Relaxed surfaces of SiTiSb (P4/nmm)

Miller indices refer to the conventional cell with roughly a = 3.6 Å, c = 8.1 Å. A slab's termination, or an adsorbate's site, needn't be the most stable one. Unless it was free, the lattice is the bulk crystal's, which may come from another functional.

A (001) slab (4 Sb, 4 Si and 4 Ti atoms), relaxed in RPBE:
12
Lattice="3.6623 0 0 0 3.6623 0 0 0 29.3206" pbc="T T F"
Sb 2.747 2.747 7.431
Ti 0.916 0.916 8.513
Si 2.747 0.916 10.524
Si 0.916 2.747 10.524
Ti 2.747 2.747 12.484
Sb 0.916 0.916 13.684
Sb 2.747 2.747 15.636
Ti 0.916 0.916 16.837
Si 2.747 0.916 18.797
Si 0.916 2.747 18.797
Ti 2.747 2.747 20.807
Sb 0.916 0.916 21.889

A (001) slab with O added as an adsorbate (1 O, 16 Sb, 16 Si and 16 Ti atoms), relaxed in RPBE with the first 24 atoms held:
49
Lattice="7.3246 0 0 0 7.3246 0 0 0 29.3206" pbc="T T F"
Sb 2.747 2.747 6.181
Sb 6.409 2.747 6.181
Sb 2.747 6.409 6.181
Sb 6.409 6.409 6.181
Ti 0.916 0.916 7.263
Ti 4.578 0.916 7.263
Ti 0.916 4.578 7.263
Ti 4.578 4.578 7.263
Si 2.747 0.916 9.274
Si 6.409 0.916 9.274
Si 0.916 2.747 9.274
Si 4.578 2.747 9.274
Si 2.747 4.578 9.274
Si 6.409 4.578 9.274
Si 0.916 6.409 9.274
Si 4.578 6.409 9.274
Ti 2.747 2.747 11.234
Ti 6.409 2.747 11.234
Ti 2.747 6.409 11.234
Ti 6.409 6.409 11.234
Sb 0.916 0.916 12.434
Sb 4.578 0.916 12.434
Sb 0.916 4.578 12.434
Sb 4.578 4.578 12.434
Sb 2.746 2.743 14.38
Sb 6.411 2.734 14.382
Sb 2.746 6.413 14.38
Sb 6.411 6.422 14.382
Ti 0.919 0.916 15.611
Ti 4.572 0.916 15.603
Ti 0.901 4.578 15.572
Ti 4.599 4.578 15.56
Si 2.785 4.578 17.447
Si 2.741 0.916 17.544
Si 6.404 0.916 17.555
Si 0.91 2.762 17.556
Si 4.577 2.764 17.558
Si 6.416 4.578 17.595
Si 0.91 6.394 17.556
Si 4.577 6.391 17.558
Ti 6.352 2.729 19.594
Ti 2.749 2.973 19.566
Ti 2.749 6.182 19.566
Ti 6.352 6.427 19.594
Sb 0.969 0.916 20.385
O 2.006 4.578 20.433
Sb 4.475 0.916 20.567
Sb 4.683 4.578 21.131
Sb 0.126 4.578 21.666

A (001) slab with O added as an adsorbate (1 O, 16 Sb, 16 Si and 16 Ti atoms), relaxed in RPBE with the first 24 atoms held:
49
Lattice="7.3246 0 0 0 7.3246 0 0 0 29.3206" pbc="T T F"
Sb 2.747 2.747 6.181
Sb 6.409 2.747 6.181
Sb 2.747 6.409 6.181
Sb 6.409 6.409 6.181
Ti 0.916 0.916 7.263
Ti 4.578 0.916 7.263
Ti 0.916 4.578 7.263
Ti 4.578 4.578 7.263
Si 2.747 0.916 9.274
Si 6.409 0.916 9.274
Si 0.916 2.747 9.274
Si 4.578 2.747 9.274
Si 2.747 4.578 9.274
Si 6.409 4.578 9.274
Si 0.916 6.409 9.274
Si 4.578 6.409 9.274
Ti 2.747 2.747 11.234
Ti 6.409 2.747 11.234
Ti 2.747 6.409 11.234
Ti 6.409 6.409 11.234
Sb 0.916 0.916 12.434
Sb 4.578 0.916 12.434
Sb 0.916 4.578 12.434
Sb 4.578 4.578 12.434
Sb 2.747 2.751 14.38
Sb 6.409 2.757 14.382
Sb 2.747 6.405 14.38
Sb 6.409 6.399 14.382
Ti 0.9 0.916 15.566
Ti 4.593 0.916 15.566
Ti 0.919 4.578 15.603
Ti 4.575 4.578 15.603
Si 2.747 0.916 17.456
Si 2.747 4.578 17.528
Si 6.409 0.916 17.583
Si 0.916 2.727 17.555
Si 4.578 2.727 17.555
Si 6.409 4.578 17.56
Si 0.916 6.428 17.555
Si 4.578 6.428 17.555
Ti 2.747 2.566 19.558
Ti 6.409 2.716 19.599
Ti 6.409 6.44 19.599
Ti 2.747 6.59 19.558
Sb 0.981 4.578 20.442
Sb 4.513 4.578 20.442
O 2.747 0.916 20.641
Sb 0.521 0.916 21.405
Sb 4.972 0.916 21.405

A (001) slab (16 Sb, 16 Si and 16 Ti atoms), relaxed in RPBE with the first 24 atoms held:
48
Lattice="7.3246 0 0 0 7.3246 0 0 0 29.3206" pbc="T T F"
Sb 2.747 2.747 6.181
Sb 6.409 2.747 6.181
Sb 2.747 6.409 6.181
Sb 6.409 6.409 6.181
Ti 0.916 0.916 7.263
Ti 4.578 0.916 7.263
Ti 0.916 4.578 7.263
Ti 4.578 4.578 7.263
Si 2.747 0.916 9.274
Si 6.409 0.916 9.274
Si 0.916 2.747 9.274
Si 4.578 2.747 9.274
Si 2.747 4.578 9.274
Si 6.409 4.578 9.274
Si 0.916 6.409 9.274
Si 4.578 6.409 9.274
Ti 2.747 2.747 11.234
Ti 6.409 2.747 11.234
Ti 2.747 6.409 11.234
Ti 6.409 6.409 11.234
Sb 0.916 0.916 12.434
Sb 4.578 0.916 12.434
Sb 0.916 4.578 12.434
Sb 4.578 4.578 12.434
Sb 2.747 2.745 14.388
Sb 6.409 2.744 14.388
Sb 2.747 6.411 14.388
Sb 6.409 6.412 14.388
Ti 0.917 0.916 15.597
Ti 4.578 0.916 15.595
Ti 0.916 4.578 15.584
Ti 4.58 4.578 15.585
Si 2.747 0.916 17.541
Si 6.41 0.916 17.542
Si 4.578 2.753 17.549
Si 4.578 6.402 17.549
Si 0.915 2.755 17.552
Si 2.747 4.578 17.556
Si 6.41 4.578 17.557
Si 0.915 6.401 17.552
Ti 2.739 2.799 19.564
Ti 6.415 2.799 19.564
Ti 2.739 6.357 19.564
Ti 6.415 6.357 19.564
Sb 4.578 0.916 20.409
Sb 0.915 0.916 20.454
Sb 0.913 4.578 20.92
Sb 4.578 4.578 20.858
